Relaxed structures: P63/mmc Tb(0001) on P-1 HfZrO4(110) [baddeleyite (110)]

10 cells of Tb(0001) on 3 of HfZrO4(110), with [11-20] along [1-10]; the film is strained by +0.3% and +0.1% in the plane and −0.1% along its normal. The learned potential PET-MAD placed the film on the substrate, for up to three pairs of terminations. DFT then relaxed up to 6 Å on each side of the interface, with the rest of the substrate held and the rest of the film rigid, and the same atoms of each slab alone.

The interface (Hf30O120Tb50Zr30), relaxed in r2SCAN+rVV10:
230
Lattice="0.8207 7.2366 0 -15.8839 0 0 0 0 43.2" pbc="T T F"
O -13.319 4.171 6.639
O -8.024 4.171 6.639
O -2.73 4.171 6.639
O -10.805 4.26 6.688
O -5.51 4.26 6.688
O -0.215 4.26 6.688
O -13.605 7.136 6.765
O -8.31 7.136 6.765
O -3.016 7.136 6.765
O -11.842 0.484 6.968
O -6.547 0.484 6.968
O -1.253 0.484 6.968
Zr -11.983 2.577 7.001
Zr -6.688 2.577 7.001
Zr -1.394 2.577 7.001
Hf -12.074 5.886 7.149
Hf -6.779 5.886 7.149
Hf -1.485 5.886 7.149
O -15.602 2.271 8.121
O -10.307 2.271 8.121
O -5.013 2.271 8.121
Hf -14.633 4.072 8.265
Hf -9.338 4.072 8.265
Hf -4.044 4.072 8.265
Zr -15.456 0.232 8.401
Zr -10.162 0.232 8.401
Zr -4.867 0.232 8.401
O -12.979 2.699 8.655
O -7.685 2.699 8.655
O -2.39 2.699 8.655
O -10.607 5.776 8.723
O -5.312 5.776 8.723
O -0.017 5.776 8.723
O -13.232 5.686 8.836
O -7.937 5.686 8.836
O -2.643 5.686 8.836
O -14.272 0.665 10.192
O -8.977 0.665 10.192
O -3.683 0.665 10.192
O -11.631 0.753 10.262
O -6.337 0.753 10.262
O -1.042 0.753 10.262
O -14.632 3.63 10.342
O -9.338 3.63 10.342
O -4.043 3.63 10.342
Zr -11.996 6.223 10.504
Zr -6.701 6.223 10.504
Zr -1.407 6.223 10.504
Hf -12.923 2.382 10.691
Hf -7.629 2.382 10.691
Hf -2.334 2.382 10.691
O -11.995 4.187 10.937
O -6.7 4.187 10.937
O -1.405 4.187 10.937
O -10.251 5.944 11.66
O -4.956 5.944 11.66
O 0.339 5.944 11.66
Hf -15.485 0.52 11.971
Hf -10.19 0.52 11.971
Hf -4.896 0.52 11.971
Zr -10.258 3.945 12.158
Zr -4.963 3.945 12.158
Zr 0.331 3.945 12.158
O -12.912 6.556 12.278
O -7.617 6.556 12.278
O -2.322 6.556 12.278
O -14.133 2.221 12.423
O -11.487 2.16 12.374
O -8.839 2.221 12.423
O -6.193 2.16 12.374
O -3.544 2.221 12.423
O -0.898 2.16 12.374
O -14.273 4.405 13.828
O -8.979 4.405 13.828
O -3.684 4.405 13.828
O -11.625 4.466 13.876
O -6.33 4.466 13.876
O -1.036 4.466 13.876
O -15.495 0.071 13.972
O -10.201 0.071 13.972
O -4.906 0.071 13.972
Zr -12.854 2.681 14.092
Zr -7.559 2.681 14.092
Zr -2.265 2.681 14.092
Hf -12.922 6.106 14.279
Hf -7.627 6.106 14.279
Hf -2.332 6.106 14.279
O -12.862 0.682 14.59
O -7.567 0.682 14.59
O -2.272 0.682 14.59
O -11.084 2.428 15.284
O -5.79 2.428 15.284
O -0.495 2.428 15.284
Hf -10.203 4.24 15.595
Hf -4.909 4.24 15.595
Hf 0.386 4.24 15.595
Zr -11.092 0.428 15.782
Zr -5.797 0.428 15.782
Zr -0.503 0.428 15.782
O -13.745 3.039 15.902
O -8.451 3.039 15.902
O -3.156 3.039 15.902
O -14.146 5.941 16.047
O -11.5 5.88 15.998
O -8.852 5.941 16.047
O -6.206 5.88 15.998
O -3.557 5.941 16.047
O -0.911 5.88 15.998
O -15.107 0.889 17.452
O -12.459 0.95 17.5
O -9.812 0.889 17.452
O -7.164 0.95 17.5
O -4.518 0.889 17.452
O -1.869 0.95 17.5
O -10.214 3.791 17.596
O -4.919 3.791 17.596
O 0.376 3.791 17.596
Zr -12.867 6.401 17.716
Zr -7.572 6.401 17.716
Zr -2.278 6.401 17.716
Hf -13.755 2.589 17.903
Hf -8.461 2.589 17.903
Hf -3.166 2.589 17.903
O -12.875 4.402 18.214
O -7.58 4.402 18.214
O -2.285 4.402 18.214
O -5.798 6.138 18.898
O -11.075 6.151 18.89
O -0.518 6.151 18.92
Hf -11.018 0.728 19.206
Hf -5.74 0.717 19.2
Hf -0.437 0.716 19.208
Zr -5.826 4.137 19.398
Zr -0.531 4.136 19.377
Zr -11.107 4.152 19.392
O -13.758 6.741 19.528
O -3.174 6.729 19.516
O -12.319 2.363 19.642
O -1.745 2.351 19.641
O -8.403 6.781 19.559
O -14.985 2.443 19.664
O -9.679 2.449 19.697
O -7.043 2.351 19.664
O -4.402 2.431 19.669
O -15.117 4.65 21.012
O -4.544 4.615 21.047
O -9.827 4.663 21.04
O -1.911 4.598 21.099
O -12.495 4.661 21.103
O -10.989 0.3 21.183
O -5.715 0.296 21.19
O -0.403 0.354 21.222
O -7.188 4.628 21.171
Zr -13.75 2.932 21.348
Zr -8.454 2.906 21.43
Zr -3.182 2.881 21.369
Hf -3.238 6.288 21.543
Hf -13.814 6.332 21.592
Hf -8.497 6.31 21.597
O -13.714 0.914 21.731
O -3.126 0.876 21.752
O -8.523 0.922 22.004
Hf -0.488 4.432 22.712
Hf -5.78 4.424 22.829
Hf -11.102 4.532 22.762
Zr -1.436 0.528 22.947
Zr -12.029 0.623 22.882
O -6.753 2.631 22.893
O -12.097 2.733 22.861
O -1.582 2.674 22.944
Zr -6.673 0.517 22.966
O -14.824 3.096 23.06
O -4.133 3.218 23.159
O -9.372 3.406 23.17
O -1.831 6.046 23.194
O -12.365 6.122 23.216
O -15.125 6.076 23.298
O -7.087 6.055 23.341
O -4.474 6.11 23.348
O -9.773 6.239 23.377
Tb -15.341 2.064 24.96
Tb -2.798 3.207 24.956
Tb -9.476 0.32 25.065
Tb -2.882 6.782 25.128
Tb -8.957 4.081 25.233
Tb -12.031 2.655 25.446
Tb -6.018 2.272 25.486
Tb 0.449 5.551 25.574
Tb -11.841 6.281 25.58
Tb -5.927 5.969 25.662
Tb -1.815 1.203 27.746
Tb -8.253 2.134 28.085
Tb -14.452 3.104 28.082
Tb -4.85 3.687 28.191
Tb -1.625 4.992 28.157
Tb -7.993 5.811 28.155
Tb -5.207 0.112 28.293
Tb -11.489 0.82 28.293
Tb -11.14 4.402 28.289
Tb -13.984 6.734 28.314
Tb -9.401 0.534 30.965
Tb -15.672 1.257 30.965
Tb -6.06 1.981 30.965
Tb -12.332 2.705 30.965
Tb -2.719 3.428 30.965
Tb -8.991 4.152 30.965
Tb -15.262 4.876 30.965
Tb -5.65 5.599 30.965
Tb -11.921 6.323 30.965
Tb -2.309 7.047 30.965
Tb -5.221 0.057 33.82
Tb -11.493 0.781 33.82
Tb -1.881 1.504 33.82
Tb -8.152 2.228 33.82
Tb -14.424 2.952 33.82
Tb -4.811 3.675 33.82
Tb -11.083 4.399 33.82
Tb -1.47 5.123 33.82
Tb -7.742 5.846 33.82
Tb -14.013 6.57 33.82
Tb -9.404 0.547 36.552
Tb -15.676 1.27 36.552
Tb -6.063 1.994 36.552
Tb -12.335 2.718 36.552
Tb -2.722 3.441 36.552
Tb -8.994 4.165 36.552
Tb -15.265 4.889 36.552
Tb -5.653 5.612 36.552
Tb -11.924 6.336 36.552
Tb -2.312 7.06 36.552

The strained slab of P63/mmc Tb(0001) alone (Tb50), relaxed in r2SCAN+rVV10:
50
Lattice="0.8207 7.2366 0 -15.8839 0 0 0 0 25.6" pbc="T T F"
Tb -9.306 0.67 7.214
Tb -15.577 1.393 7.214
Tb -5.965 2.117 7.214
Tb -12.236 2.84 7.214
Tb -2.624 3.564 7.214
Tb -8.896 4.288 7.214
Tb -15.167 5.011 7.214
Tb -5.555 5.735 7.214
Tb -11.826 6.459 7.214
Tb -2.214 7.182 7.214
Tb -5.125 0.195 9.944
Tb -11.397 0.919 9.944
Tb -1.784 1.643 9.944
Tb -8.056 2.366 9.944
Tb -14.327 3.09 9.944
Tb -4.715 3.814 9.944
Tb -10.986 4.537 9.944
Tb -1.374 5.261 9.944
Tb -7.645 5.985 9.944
Tb -13.917 6.708 9.944
Tb -9.306 0.682 12.799
Tb -15.577 1.406 12.799
Tb -5.965 2.13 12.799
Tb -12.236 2.853 12.799
Tb -2.624 3.577 12.799
Tb -8.895 4.301 12.799
Tb -15.167 5.024 12.799
Tb -5.554 5.748 12.799
Tb -11.826 6.472 12.799
Tb -2.213 7.195 12.799
Tb -5.126 0.206 15.654
Tb -11.398 0.929 15.654
Tb -1.785 1.653 15.654
Tb -8.057 2.377 15.654
Tb -14.328 3.1 15.654
Tb -4.716 3.824 15.654
Tb -10.987 4.548 15.654
Tb -1.375 5.271 15.654
Tb -7.646 5.995 15.654
Tb -13.918 6.719 15.654
Tb -9.309 0.695 18.386
Tb -15.58 1.419 18.386
Tb -5.968 2.143 18.386
Tb -12.239 2.866 18.386
Tb -2.627 3.59 18.386
Tb -8.898 4.314 18.386
Tb -15.17 5.037 18.386
Tb -5.557 5.761 18.386
Tb -11.829 6.485 18.386
Tb -2.216 7.208 18.386
